Relaxed point defects in Tb2ThAl6 (P-3m1)

Each is one defect in a periodic cell, named by the atoms that it adds and removes. Nearby atoms may have rearranged, and its site needn't be the most stable one. Unless it was free, the lattice is the bulk crystal's, which may come from another functional.

One interstitial H atom (Al12HTb4Th2), relaxed in r2SCAN with the lattice free:
19
Lattice="-2.8024 -4.8614 0.0071 -5.6149 0.0058 0.0023 0.0058 0.0167 -13.764" pbc="T T T"
Tb -5.612 0.002 -12.074
Al -2.804 -1.623 -11.522
Tb -5.604 -3.24 -10.946
Al -2.786 -3.236 -9.271
Al -4.204 -0.807 -9.253
Al -1.384 -0.809 -9.269
Th -5.586 -3.265 -7.484
Al -2.783 -4.76 -6.956
Th -2.751 -1.593 -6.331
H -6.136 -1.53 -6.207
Al -7.035 -4.077 -4.535
Al -4.208 -4.057 -4.538
Al -5.606 -1.642 -4.422
Tb -2.811 -1.65 -2.85
Al -5.615 -3.287 -2.247
Tb -5.621 -0.014 -1.701
Al -7.023 -2.451 -0.006
Al -4.213 -2.455 -0.005
Al -2.814 -0.022 -0.009
